Relaxed structures: Pb3Ir on amorphous SiO2

The learned potential PET-MAD made the oxide and the electrode by melting and quenching. DFT then relaxed the atoms toward forces of 0.1 eV/Å.

A periodic stack of oxide and electrode (Ir12O68Pb34Si34), relaxed in r2SCAN:
148
Lattice="10.5 0 0 0 10.5 0 0 0 26.1507" pbc="T T T"
Si 5.186 1.386 0.005
Si 2.045 7.613 0.079
O 6.326 7.978 0.139
O 1.569 6.064 0.207
O 3.752 2.051 0.291
Si 4.858 8.726 0.296
O 8.805 9.128 0.307
O 8.101 3.494 0.522
Si 2.558 2.856 1.016
Si 7.708 8.187 1.007
O 6.242 1.715 1.177
O 1.652 8.57 1.332
O 8.512 6.852 1.533
Si 7.616 2.402 1.691
O 1.574 1.877 1.837
O 4.5 8.833 1.861
O 8.708 1.229 2.046
O 3.191 3.933 2.061
O 7.169 8.907 2.341
Si 1.388 9.145 2.849
O 10.309 9.645 2.839
Si 5.662 9.012 2.929
O 7.253 3.07 3.139
Si 8.811 6.471 3.078
Si 9.381 0.423 3.319
Si 1.536 1.506 3.414
O 2.162 10.482 3.417
O 10.007 5.392 3.529
O 5.637 10.463 3.612
Si 3.337 3.907 3.684
O 7.43 5.983 3.781
O 1.981 7.931 3.772
O 5.42 7.804 3.94
O 0.005 1.433 3.966
O 4.832 3.481 4.099
O 2.352 2.685 4.2
O 3.031 5.412 4.238
O 9.452 7.577 4.157
O 8.215 0.028 4.413
Si 6.342 3.082 4.497
Si 6.64 0.129 4.885
Si 2.538 6.845 4.853
Si 10.154 6.293 4.954
O 6.399 1.667 5.324
Si 7.401 5.693 5.396
Si 5.365 7.893 5.543
O 6.896 4.174 5.559
O 1.114 6.452 5.623
O 3.753 7.506 5.782
O 6.065 9.395 5.876
O 8.953 5.796 5.966
O 6.364 6.736 6.111
Pb 0.591 0.847 7.845
Pb 3.142 3.496 7.961
Pb 5.073 0.96 8.358
Pb 10.292 8.05 8.656
Pb 8.987 4.246 8.762
Ir 0.798 3.09 9.32
Pb 7.459 7.186 9.442
Pb 3.747 8.834 9.6
Ir 2.73 1.09 9.698
Pb 8.121 0.759 9.94
Pb 1.533 5.686 10.185
Ir 3.228 3.572 10.755
Pb 0.94 9.854 10.814
Pb 5.564 4.994 10.95
Ir 8.9 8.88 11.189
Pb 4.893 1.507 11.577
Pb 8.269 3.405 11.742
Pb 0.872 2.365 11.887
Pb 6.053 8.411 11.972
Pb 9.597 6.396 12.108
Ir 7.228 0.251 12.517
Pb 2.928 7.7 12.556
Pb 3.079 4.511 13.318
Ir 5.183 6.314 13.553
Pb 9.693 9.856 13.666
Pb 2.745 0.313 13.818
Ir 8.158 1.956 14.128
Ir 5.382 1.11 14.292
Pb 6.153 3.838 14.341
Ir 0.379 1.665 14.49
Pb 7.621 7.288 14.634
Pb 9.679 4.159 15.005
Pb 0.902 7.047 15.154
Ir 7.355 10.083 15.295
Pb 4.761 9.057 15.538
Pb 2.386 3.042 16.034
Pb 3.89 6.13 16.112
Ir 9.835 9.025 16.3
Ir 9.096 6.274 16.747
Pb 1.583 0.037 16.764
Pb 5.888 1.778 16.836
Pb 9.095 1.264 16.852
Pb 6.704 5.082 17.245
Pb 7.566 8.548 17.78
Pb 0.071 4.357 18.113
Pb 0.464 7.565 18.391
O 3.123 9.844 19.881
O 3.128 2.196 20.055
O 4.406 4.695 20.073
O 7.638 0.58 20.202
O 4.772 7.448 20.217
O 9.734 9.235 20.378
O 5.596 2.42 20.649
Si 4.303 8.971 20.634
Si 2.737 0.75 20.679
O 5.398 10.19 20.705
O 1.126 0.694 20.829
Si 4.181 3.227 20.773
Si 6.292 1.024 21.017
Si 4.692 6.004 21.031
Si 8.376 9.907 21.053
Si 0.166 10.083 21.473
O 7.319 8.863 21.719
O 6.002 5.548 21.962
O 3.42 6.066 22.055
O 3.74 8.697 22.136
O 9.323 0.204 22.17
O 3.481 0.741 22.157
O 3.644 3.521 22.298
O 6.843 1.242 22.539
O 0.961 9.168 22.527
Si 3.889 9.973 23.115
Si 3.362 4.883 23.174
Si 6.721 8.752 23.246
Si 6.075 5.748 23.621
O 6.065 7.357 23.648
O 5.471 9.805 23.553
Si 7.197 1.737 24.033
O 8.201 3.006 24.026
O 1.944 4.933 23.956
O 8.11 8.886 24.055
Si 1.216 9.409 24.11
O 4.661 5.118 24.162
O 2.726 10.033 24.261
O 7.313 5.256 24.589
O 10.454 10.242 24.714
O 5.774 2.016 24.774
O 1.221 8.02 24.896
O 7.982 0.711 25.014
Si 8.897 9.895 25.038
Si 8.415 4.148 25.168
O 9.953 4.748 25.151
Si 1.091 4.852 25.358
O 3.639 7.832 25.86
O 4.999 10.28 26.015
O 1.603 3.504 26.057

A periodic stack of oxide and electrode (Ir12O68Pb34Si34), relaxed in r2SCAN:
148
Lattice="10.5 0 0 0 10.5 0 0 0 27.0401" pbc="T T T"
O 3.711 0.52 0.161
O 2.727 4.035 0.652
O 5.343 9.046 0.884
Si 6.726 8.238 1.036
O 10.072 7.993 1.077
Si 0.56 6.727 1.28
O 7.877 9.305 1.404
Si 4.298 10.17 1.377
O 10.224 5.357 1.538
O 10.124 0.031 1.963
O 1.74 1.786 1.955
Si 9.352 9.109 2.027
O 3.038 9.339 1.978
Si 2.483 3.253 2.074
O 6.558 7.087 2.203
O 5.025 0.759 2.339
O 9.936 2.75 2.43
O 1.473 7.22 2.543
Si 0.295 1.358 2.614
Si 10.411 4.281 2.742
O 3.857 3.016 2.887
O 3.997 7.005 2.895
O 1.517 4.174 3.003
Si 2.769 8.078 2.956
Si 5.481 7.4 3.368
Si 4.596 1.733 3.548
O 9.143 8.537 3.541
O 5.574 9.037 3.673
O 9.671 5.006 3.95
O 0.525 0.896 4.17
O 5.833 2.35 4.416
O 2.665 8.751 4.429
O 3.662 0.854 4.537
O 8.565 2.37 4.646
O 5.751 7.076 4.965
Si 7.104 2.977 5.143
O 7.303 4.619 5.053
Si 8.879 8.429 5.141
Si 8.832 5.226 5.295
Si 5.865 8.72 5.271
Si 3.235 9.998 5.318
O 8.9 6.84 5.599
O 7.417 9.05 5.604
Si 0.411 0.273 5.666
O 10.007 9.413 5.795
O 4.621 9.437 6.069
Si 9.105 2.583 6.212
O 1.924 10.431 6.2
O 9.537 4.173 6.378
O 10.21 1.467 6.578
O 7.506 2.536 6.722
Pb 5.261 4.733 8.032
Pb 3.144 2.279 8.797
Pb 2.806 6.852 8.906
Pb 6.889 8.451 8.93
Pb 9.769 7.115 9.359
Pb 10.488 0.234 9.712
Ir 5.375 6.441 10.004
Pb 1.035 4.018 10.171
Pb 6.552 1.271 10.256
Pb 7.913 4.451 10.367
Pb 3.466 10.24 10.409
Ir 1.259 8.418 10.703
Pb 4.443 3.991 11.123
Ir 8.771 9.096 11.077
Ir 5.927 9.245 11.332
Ir 1.695 1.53 11.543
Pb 3.713 7.537 11.889
Pb 7.236 6.912 12.1
Pb 0.527 6.217 12.455
Pb 9.809 2.808 12.67
Ir 2.163 3.719 12.849
Pb 0.394 9.824 12.9
Pb 7.592 0.189 13.107
Pb 6.707 3.431 13.366
Pb 3.843 1.437 13.48
Ir 8.766 5.307 13.803
Pb 3.857 5.384 14.104
Ir 1.212 1.499 14.478
Pb 5.353 8.669 14.451
Pb 2.002 7.72 15.04
Pb 8.926 7.763 15.014
Ir 6.26 6.034 15.068
Pb 0.817 4.344 15.274
Ir 3.042 10.169 15.415
Pb 9.262 1.601 15.713
Ir 0.266 9.77 15.807
Ir 7.529 9.959 15.807
Pb 5.386 3.635 16.28
Pb 8.421 4.836 16.625
Pb 2.523 2.228 16.903
Pb 5.146 0.118 17.057
Pb 6.59 7.464 17.359
Pb 0.397 7.073 17.616
Pb 1.97 9.844 18.028
Pb 7.404 1.857 18.091
Pb 9.004 9.52 18.151
O 0.247 3.328 19.729
O 2.514 2.346 20.695
O 6.109 5.869 20.746
O 4.976 1.074 20.805
O 8.589 4.482 20.812
Si 0.911 2.294 20.862
O 0.416 0.747 20.954
Si 10.195 4.314 20.951
O 0.182 8.478 21.017
Si 3.975 2.295 21.341
O 4.71 3.713 21.29
O 0.295 5.806 21.273
Si 7.584 5.598 21.443
O 8.471 6.944 21.579
Si 10.081 7.172 21.795
Si 0.308 9.895 21.848
Si 5.366 5.016 21.973
O 0.318 3.266 22.067
Si 4.966 0.427 22.322
O 4.252 9.483 22.467
O 6.832 4.88 22.745
O 9.426 9.889 22.734
O 3.924 1.625 22.846
O 1.625 9.771 22.792
O 4.248 5.639 22.938
O 6.36 0.502 23.137
O 10.234 7.536 23.402
Si 2.984 9.231 23.478
O 2.904 7.662 23.862
Si 9.297 8.777 23.945
O 0.023 1.721 24.244
O 7.859 8.076 24.196
Si 3.94 6.485 24.29
O 5.346 7.167 24.741
Si 6.468 0.604 24.769
O 3.299 10.051 24.825
O 7.947 1.155 25.178
Si 6.599 8.064 25.218
O 9.722 9.715 25.225
Si 9.555 0.856 25.29
O 5.183 1.454 25.294
O 2.471 1.941 25.449
O 3.284 5.493 25.411
O 6.214 9.625 25.368
Si 0.917 2.376 25.493
Si 3.677 0.889 25.649
O 1.022 3.992 25.716
Si 2.138 4.955 26.455
O 10.385 1.567 26.551
O 7.049 7.511 26.672
O 1.48 6.336 27.035

A periodic stack of oxide and electrode (Ir12O68Pb34Si34), relaxed in r2SCAN:
148
Lattice="10.5 0 0 0 10.5 0 0 0 27.5892" pbc="T T T"
Si 2.244 5.165 0.093
O 10.461 1.872 0.41
Si 0.964 9.357 0.448
O 0.668 5.307 0.5
Si 10.148 6.58 0.53
O 0.483 7.901 0.904
O 5.603 8.24 1.175
O 3.085 4.373 1.251
Si 3.249 2.747 1.408
O 8.947 6.476 1.597
O 0.963 10.347 1.721
Si 0.539 1.411 1.871
O 1.886 2.258 2.137
O 4.5 2.153 2.224
O 6.326 0.127 2.325
Si 6.098 8.997 2.513
O 9.906 1.618 3.014
O 7.498 8.273 3.001
Si 5.607 1.38 3.116
Si 8.602 7.057 3.069
O 4.785 8.833 3.467
O 6.529 2.584 3.703
O 10.039 7.398 3.792
O 8 5.805 3.891
O 2.532 10.478 4.23
O 5.003 0.663 4.445
O 9.715 3.762 4.506
Si 4.036 9.851 4.498
Si 9.694 2.131 4.556
O 3.873 4.518 4.822
O 1.512 5.684 4.928
Si 8.741 4.952 5.053
Si 0.338 6.822 5.113
O 0.446 1.477 5.341
O 8.258 1.78 5.324
Si 6.916 2.787 5.28
Si 1.913 0.8 5.536
O 2.972 2.017 5.786
O 7.511 4.213 5.796
Si 2.89 5.474 5.793
O 1.04 8.083 5.808
Si 3.949 3.277 5.931
O 9.647 5.999 5.918
O 3.895 9.059 5.882
O 5.495 2.752 6.131
O 3.154 6.86 6.542
Si 2.483 8.48 6.584
O 1.879 10.231 6.739
O 3.123 4.287 7.001
Pb 1.718 9.033 9.05
Pb 8.302 1.744 9.063
Pb 9.056 9.139 9.064
Pb 5.177 0.715 9.52
Pb 6.469 4.31 9.592
Pb 2.939 4.73 9.559
Pb 10.388 6.164 10.089
Pb 4.293 7.506 10.658
Pb 1.962 1.967 10.793
Pb 7.43 7.126 10.855
Ir 3.155 10.023 11.095
Pb 9.496 3.415 11.344
Ir 6.912 1.994 11.549
Pb 4.689 3.493 11.942
Pb 8.505 10.251 11.935
Pb 1.004 8.792 12.265
Pb 5.344 10.431 12.625
Pb 1.599 5.518 12.71
Ir 3.555 8.16 13.337
Ir 2.493 3.098 13.48
Pb 5.534 6.043 13.549
Ir 6.94 8.448 13.524
Pb 0.286 1.367 13.632
Pb 7.625 3.132 13.945
Pb 8.911 6.568 13.937
Ir 2.726 0.111 13.983
Ir 10.215 4.019 14.235
Pb 4.568 1.992 14.929
Ir 2.869 6.511 14.98
Pb 8.339 9.798 15.442
Pb 1.024 8.911 15.541
Ir 4.267 4.634 15.644
Ir 0.478 6.151 15.719
Pb 5.107 8.641 15.743
Pb 1.792 3.352 16.159
Ir 8.581 4.952 16.242
Ir 6.609 3.149 16.411
Pb 9.362 2.142 16.709
Pb 2.962 0.164 16.956
Pb 6.098 6.09 17.11
Pb 9.107 7.426 17.487
Pb 6.22 0.729 17.6
Pb 2.712 6.829 17.743
Pb 4.43 3.57 18.263
Pb 0.195 4.89 18.268
Pb 7.598 4.098 18.94
O 7.357 1.155 20.368
O 9.714 2.212 20.942
O 9.768 10.045 20.917
Si 8.831 0.862 21.143
O 10.307 7.287 21.258
O 0.407 4.61 21.578
O 5.419 10.367 21.665
Si 6.539 1.037 21.831
Si 10.008 8.758 21.929
Si 10.185 3.233 22.104
Si 0.386 6.106 22.247
O 8.005 0.749 22.564
O 8.574 8.607 22.631
O 1.856 6.626 22.721
O 5.833 2.162 22.791
O 3.479 8.741 22.762
O 0.794 9.004 22.925
O 8.923 3.698 23.041
Si 4.774 9.665 23.008
O 0.666 2.355 23.058
Si 2.106 8.106 23.375
O 9.938 6.012 23.572
O 6.046 8.858 23.592
Si 7.63 8.725 23.918
O 4.343 0.383 23.999
Si 5.227 1.733 24.266
Si 9.341 4.674 24.292
Si 0.579 2.44 24.68
O 7.765 7.339 24.674
O 8.135 9.911 24.88
O 4.377 2.894 24.99
O 0.085 3.948 25.042
O 2.25 7.973 24.984
O 6.387 1.331 25.301
O 10.005 1.45 25.333
O 1.991 2.02 25.293
O 8.142 4.958 25.337
Si 7.27 0.189 26.001
Si 3.135 2.867 26.037
Si 8.01 6.461 25.972
O 2.553 4.344 26.311
O 4.552 8.02 26.256
Si 2.963 7.962 26.448
O 9.438 6.753 26.673
Si 9.802 0.94 26.849
O 6.468 9.546 26.77
O 6.784 6.799 26.965
O 10.418 9.95 26.955
O 8.213 0.906 27.085
Si 5.862 8.126 27.189
O 2.73 6.651 27.349
O 2.412 9.216 27.318
O 3.449 2.181 27.47

A periodic stack of oxide and electrode (Ir12O68Pb34Si34), relaxed in r2SCAN:
148
Lattice="10.5 0 0 0 10.5 0 0 0 26.5135" pbc="T T T"
O 3.516 8.825 0.054
Si 7.468 4.129 0.16
O 6.174 5.091 0.191
O 0.088 2.869 0.643
O 8.794 4.851 0.741
Si 4.678 5.489 0.659
O 8.228 8.999 0.88
O 2.631 2.257 1.055
O 7.239 2.826 1.089
O 0.826 5.327 1.292
Si 10.133 4.23 1.395
O 4.645 6.896 1.474
Si 3.583 8.121 1.531
O 4.122 4.343 1.639
O 2.125 7.553 1.934
O 5.025 1.874 1.997
Si 3.731 2.843 2.069
O 9.992 7.411 2.16
Si 9.139 8.777 2.188
Si 0.891 6.604 2.297
Si 6.508 2.338 2.444
O 10.191 9.989 2.357
O 4.011 9.217 2.629
O 9.901 3.977 2.99
O 7.396 1.179 3.155
O 1.032 1.458 3.351
O 8.136 8.846 3.46
O 3.161 2.909 3.582
O 6.308 3.533 3.552
Si 0.199 0.137 3.739
O 7.464 6.3 3.705
O 0.988 5.942 3.788
Si 4.488 9.373 4.168
Si 0.125 4.647 4.29
Si 7.214 7.827 4.275
Si 1.935 2.283 4.421
O 5.711 8.326 4.395
O 4.9 0.398 4.487
O 9.482 0.542 4.705
Si 8.018 1.126 4.673
O 1.041 9.621 4.657
O 1.059 3.537 5.018
Si 6.634 3.407 5.147
O 8.073 2.654 5.221
Si 7.999 5.831 5.201
O 9.474 5.208 5.294
O 3.359 9.049 5.269
O 2.364 1.206 5.556
O 7.076 0.334 5.73
O 6.877 4.85 5.832
O 7.84 7.382 5.769
Si 2.151 10.046 5.82
O 5.535 2.51 5.913
Si 5.508 0.86 5.956
O 4.847 0.26 7.245
Pb 9.025 9.137 7.725
Pb 4.416 5.361 7.996
Pb 0.965 6.955 7.996
Pb 5.559 8.695 8.147
Pb 2.282 9.885 8.55
Pb 1.762 3.91 8.702
Ir 3.349 7.465 9.303
Pb 8.379 6.102 9.629
Pb 6.273 3.379 9.69
Pb 8.389 1.102 9.875
Ir 7.522 8.897 10.096
Pb 1.09 1.454 10.463
Pb 10.282 8.824 10.718
Pb 5.24 0.218 10.949
Pb 5.596 7.028 10.909
Pb 0.907 5.843 10.953
Pb 3.711 4.171 11.353
Pb 9.34 3.351 12.113
Pb 2.873 8.262 12.059
Ir 6.611 4.854 12.233
Ir 6.89 2.215 12.267
Pb 7.983 10.197 12.892
Pb 8.669 6.553 13.074
Pb 2.744 1.603 13.255
Ir 4.349 5.964 13.421
Ir 5.019 3.342 13.716
Ir 5.371 0.563 13.816
Pb 1.554 4.994 13.986
Pb 0.584 9.665 13.995
Pb 5.564 8.274 14.094
Ir 6.534 5.445 14.841
Ir 3.293 9.836 14.932
Pb 7.442 2.722 15.06
Ir 10.412 7.243 15.178
Ir 2.57 7.424 15.157
Pb 0.104 2.137 15.275
Ir 7.83 7.67 15.5
Pb 4.396 1.867 16.171
Pb 4.041 5.178 16.224
Pb 9.282 5.018 16.347
Pb 6.644 10.165 16.448
Pb 9.597 9.435 16.861
Pb 1.903 0.202 17.245
Pb 4.175 8.573 17.412
Pb 6.698 6.307 17.603
Pb 1.293 7.131 17.591
O 4.971 4 19.47
O 2.651 2.319 20.438
O 7.546 3.232 20.409
O 10.379 3.348 20.546
Si 3.772 3.56 20.553
Si 6.133 4.034 20.692
O 2.487 4.611 20.776
O 9.133 1.14 21.112
Si 1.451 3.329 21.053
Si 8.94 2.757 21.155
O 6.51 5.539 21.181
O 0.042 9.293 21.173
O 8.62 7.142 21.288
O 4.969 3.398 21.711
Si 9.653 8.165 22.001
Si 9.799 0.012 22.051
Si 7.388 6.485 22.156
O 1.31 3.041 22.639
O 8.677 3.141 22.695
O 8.79 9.394 22.722
O 6.564 7.713 22.824
O 0.023 7.312 23.068
O 0.136 0.671 23.277
O 8.004 5.598 23.355
O 2.288 5.192 23.614
Si 1.26 3.99 23.936
Si 8.679 4.231 23.887
O 4.851 9.51 24.096
O 10.237 4.462 24.242
O 3.18 7.545 24.202
Si 6.207 8.55 24.163
Si 0.275 7.69 24.636
O 1.016 9.131 24.668
Si 0.379 0.102 24.794
Si 2.618 6.181 24.835
O 7.308 9.425 24.904
O 7.82 3.7 25.142
Si 4.139 8.446 25.126
O 1.866 3.395 25.295
O 5.537 7.567 25.299
O 1.166 6.617 25.434
O 9.35 7.836 25.375
O 9.494 -0.001 25.614
O 1.359 0.977 25.691
Si 8.578 9.191 25.834
O 3.629 5.601 25.936
Si 1.476 2.372 26.476

A periodic stack of oxide and electrode (Ir12O68Pb34Si34), relaxed in r2SCAN:
148
Lattice="10.5 0 0 0 10.5 0 0 0 27.2758" pbc="T T T"
O 6.101 4.495 0.166
Si 1.115 6.16 0.325
O 1.745 1.88 0.539
Si 0.804 3.221 0.693
O 5.024 8.134 0.813
O 7.849 9.613 0.822
O 1.337 4.704 1.015
O 1.286 9.81 1.039
O 0.658 7.259 1.432
Si 6.007 5.207 1.604
O 4.514 5.815 1.809
O 7.239 6.327 1.756
O 10.199 2.981 1.869
Si 4.365 7.423 2.104
Si 1.387 8.563 2.081
Si 7.89 10.076 2.339
O 6.637 0.649 2.384
O 2.898 8.056 2.353
O 9.348 0.231 2.647
O 6.574 4.404 2.942
O 9.226 5.088 3.221
Si 7.699 5.624 3.188
Si 10.006 3.677 3.324
O 5.213 7.661 3.431
O 7.635 8.908 3.436
O 0.695 9.098 3.467
Si 10.464 0.018 3.818
Si 5.921 0.871 3.788
O 1.152 1.159 3.958
O 4.581 1.744 4.02
O 0.979 3.781 4.044
O 9.142 2.721 4.3
Si 6.52 8.032 4.305
O 7.39 6.606 4.422
O 5.572 9.934 4.477
O 7.032 1.501 4.775
Si 1.365 2.472 4.939
O 9.616 0.237 5.217
Si 4.151 1.761 5.615
Si 9.374 1.813 5.636
O 2.8 2.609 5.644
O 6.06 8.2 5.91
O 4.008 0.231 6.193
O 0.317 2.335 6.187
Si 5.361 9.693 6.169
Si 6.779 1.607 6.373
O 5.38 2.448 6.497
O 8.263 2.099 6.808
O 6.525 0.109 6.932
Pb 0.01 6.666 6.881
Pb 7.345 5.425 8.074
Pb 1.742 4.58 8.414
Pb 4.737 9.143 8.932
Pb 1.564 7.917 9.206
Pb 8.396 8.72 9.377
Pb 1.078 0.548 9.492
Pb 9.48 3.187 9.483
Ir 9.656 6.018 9.463
Pb 4.176 2.198 9.909
Pb 4.126 6.023 10.079
Ir 7.376 5.786 10.807
Pb 7.263 1.6 10.939
Ir 6.107 7.818 10.872
Ir 5.031 10.347 11.297
Pb 1.429 3.627 11.41
Ir 2.513 1.091 11.805
Pb 10.302 7.382 11.779
Ir 9.436 4.7 11.93
Ir 7.613 9.485 11.956
Pb 2.882 8.872 12.166
Pb 10.298 0.49 12.477
Ir 6.976 4.001 12.56
Ir 5.015 2.231 12.659
Pb 4.141 4.888 13.047
Pb 7.218 6.663 13.717
Ir 9.187 8.859 13.775
Pb 9.103 2.874 13.968
Pb 5.563 10.379 14.08
Pb 0.676 5.364 14.175
Pb 2.719 1.982 14.357
Pb 6.098 3.133 15.149
Pb 1.117 8.951 15.135
Pb 4.393 7.598 15.158
Ir 2.937 4.509 15.568
Pb 8.644 10.265 16.069
Ir 3.241 10.351 16.075
Pb 9.215 6.956 16.279
Pb 0.269 3.533 16.852
Pb 5.756 0.646 17.228
Pb 5.157 5.241 17.152
Pb 1.708 6.277 17.342
Pb 3.255 2.47 17.569
Pb 0.903 0.388 17.748
Pb 6.54 8.048 17.663
Pb 3.461 8.705 18.218
O 9.196 4.336 20.167
O 1.097 5.68 20.526
O 1.143 2.947 20.58
Si 0.241 4.29 20.794
O 2.32 0.519 21.529
O 2.351 8.153 21.577
Si 8.606 4.679 21.701
Si 1.421 1.888 21.814
O 8.5 6.296 21.816
Si 1.781 6.584 21.752
O 9.457 8.73 21.876
O 10.43 1.153 22.002
O 7.276 3.966 22.278
O 10.079 4.24 22.337
O 2.925 5.533 22.262
Si 2.225 9.605 22.396
Si 9.5 7.274 22.649
Si 9.916 10.173 22.551
O 0.541 6.788 22.748
O 2.209 2.918 22.901
O 4.725 3.711 23.128
O 0.809 9.66 23.23
Si 3.177 4.242 23.251
O 8.52 10.486 23.279
Si 6.293 3.436 23.489
O 3.291 9.793 23.596
O 6.635 1.848 23.73
O 9.033 7.107 24.184
Si 7.916 1.041 24.321
O 9.13 2.081 24.645
O 2.943 4.995 24.71
O 6.632 4.193 24.865
O 2.414 7.768 24.871
Si 2.867 9.341 25.105
Si 3.134 6.423 25.492
O 7.65 0.211 25.689
O 4.706 6.785 25.697
Si 9.224 6.857 25.771
O 1.827 10.369 25.846
O 4.201 9.367 26.001
O 6.654 8.393 26.059
Si 9.457 2.309 26.21
Si 7.28 4.383 26.333
O 8.136 5.755 26.263
O 0.122 6.248 26.325
O 9.166 8.392 26.319
O 0.137 3.368 26.487
Si 5.144 8.146 26.486
Si 7.868 9.332 26.536
O 10.065 0.901 26.847
O 8.115 3.045 26.781
O 2.59 6.423 27.012
Si 1.127 0.469 27.201

A periodic stack of oxide and electrode (Ir12O68Pb34Si34), relaxed in r2SCAN:
148
Lattice="10.5 0 0 0 10.5 0 0 0 25.1071" pbc="T T T"
Si 6.206 5.155 0.248
O 8.605 2.95 0.437
Si 3.456 6.301 0.382
O 2.595 4.969 0.783
O 4.972 5.997 0.799
O 4.992 10.151 0.842
Si 3.647 0.597 0.874
Si 10.46 7.462 0.895
O 7.58 10.341 0.918
O 0.228 5.868 0.983
O 8.843 7.643 0.954
O 3.026 7.615 1.187
O 2.365 10.184 1.225
O 0.544 3.196 1.257
O 7.391 5.341 1.343
Si 1.18 4.687 1.52
Si 9.551 2.696 1.727
O 3.77 1.759 2.012
Si 8.009 6.69 1.969
Si 2.292 8.781 2.01
O 0.731 8.304 2.068
O 9.413 1.132 2.242
Si 7.919 0.435 2.381
O 6.974 1.712 2.648
O 6.811 7.524 2.658
O 9.055 3.67 2.92
O 1.275 4.751 3.139
O 9.143 6.392 3.073
O 5.28 3.585 3.34
O 3.083 9.102 3.409
Si 4.08 2.423 3.473
O 7.585 9.848 3.56
Si 6.378 2.482 3.935
O 3.093 6.606 3.855
Si 6.934 8.4 4.013
O 2.701 2.836 4.212
Si 3.767 8.023 4.427
O 5.106 1.53 4.452
Si 9.058 3.7 4.54
Si 1.491 3.883 4.497
O 5.375 8.344 4.599
Si 9.297 6.643 4.653
O 7.636 2.913 4.899
O 0.076 3.146 4.908
O 0.362 7.06 4.936
O 8.082 7.714 4.999
Si 1.944 6.594 5.09
O 8.96 5.16 5.251
O 1.881 5.037 5.597
O 2.833 7.824 5.812
Pb 3.401 1.911 7.704
Pb 6.56 6.338 8.021
Pb 7.562 10.496 8.168
Pb 10.4 3.087 8.503
Pb 10.156 7.218 8.469
Pb 1.044 10.285 8.456
Pb 6.514 3.391 8.564
Pb 4.449 8.91 8.786
Pb 3.451 5.403 8.97
Ir 5.34 1.042 9.573
Ir 8.719 5.135 9.616
Ir 1.873 7.995 9.939
Ir 8.341 1.977 9.98
Ir 2.271 2.81 9.987
Ir 9.401 9.713 10.094
Ir 5.919 5.697 10.738
Pb 0.814 5.273 10.802
Pb 3.055 0.291 10.942
Pb 7.953 7.496 10.885
Pb 4.7 3.231 11.295
Pb 0.07 1.55 11.488
Pb 7.039 0.105 11.589
Pb 3.914 7.306 11.664
Pb 7.946 3.85 11.894
Pb 0.492 8.703 12.174
Pb 2.79 4.673 13.472
Pb 6.181 6.202 13.644
Pb 3.119 10.016 13.923
Pb 10.189 5.944 14.056
Pb 5.684 2.616 14.506
Ir 3.768 7.239 14.491
Ir 7.995 4.405 14.589
Pb 9.796 2.21 14.666
Pb 9.099 9.706 14.697
Ir 1.147 8.346 14.851
Pb 5.96 9.269 15.206
Ir 1.782 5.916 15.838
Ir 1.419 0.451 15.91
Pb 1.736 3.164 16.224
Pb 4.438 5.074 16.369
Pb 7.604 6.919 16.415
Pb 3.979 0.871 16.803
Pb 7.274 3.818 17.15
Pb 3.011 8.19 17.071
Pb 10.116 5.504 17.412
Pb 10.45 9.003 17.385
O 7.122 10.175 19.281
O 8.997 1.566 19.548
O 1.384 1.875 19.723
O 6.26 7.349 19.724
O 6.547 2.331 20.049
O 3.999 2.607 19.981
Si 7.548 1.057 20.131
Si 6.66 8.861 20.178
O 0.974 5.74 20.253
Si 10.36 1.931 20.351
O 5.451 4.81 20.414
Si 2.648 2.17 20.748
Si 5.338 3.201 20.697
O 10.188 3.45 20.969
Si 6.092 6.214 20.951
Si 0.908 4.465 21.341
O 5.624 9.57 21.267
O 7.816 8.664 21.355
O 10.446 0.77 21.454
Si 1.236 6.787 21.52
O 2.737 7.343 21.46
O 2.188 3.503 21.564
O 7.54 5.774 21.57
O 7.579 0.684 21.742
O 2.994 0.956 21.767
O 0.287 8.04 21.879
O 5.187 6.991 22.067
O 5.177 2.965 22.315
Si 6.964 9.751 22.262
O 0.965 5.541 22.585
Si 3.796 7.61 22.657
Si 10.398 0.567 23.033
O 7.564 2.952 23.127
Si 8.111 5.834 23.094
O 3.625 9.188 23.111
Si 2.891 0.152 23.175
Si 9.984 8.281 23.275
O 8.789 7.244 23.356
O 9.409 9.814 23.367
O 1.321 0.007 23.516
O 9.202 4.697 23.563
O 10.024 2.014 23.653
Si 6.063 2.729 23.651
O 6.633 9.377 23.793
O 3.401 6.67 23.917
Si 8.914 3.151 23.968
O 6.786 5.781 23.998
O 6.061 1.248 24.238
O 3.439 1.061 24.428
O 0.447 8.014 24.557
O 5.709 3.671 24.928
Si 6.314 10.385 25.036
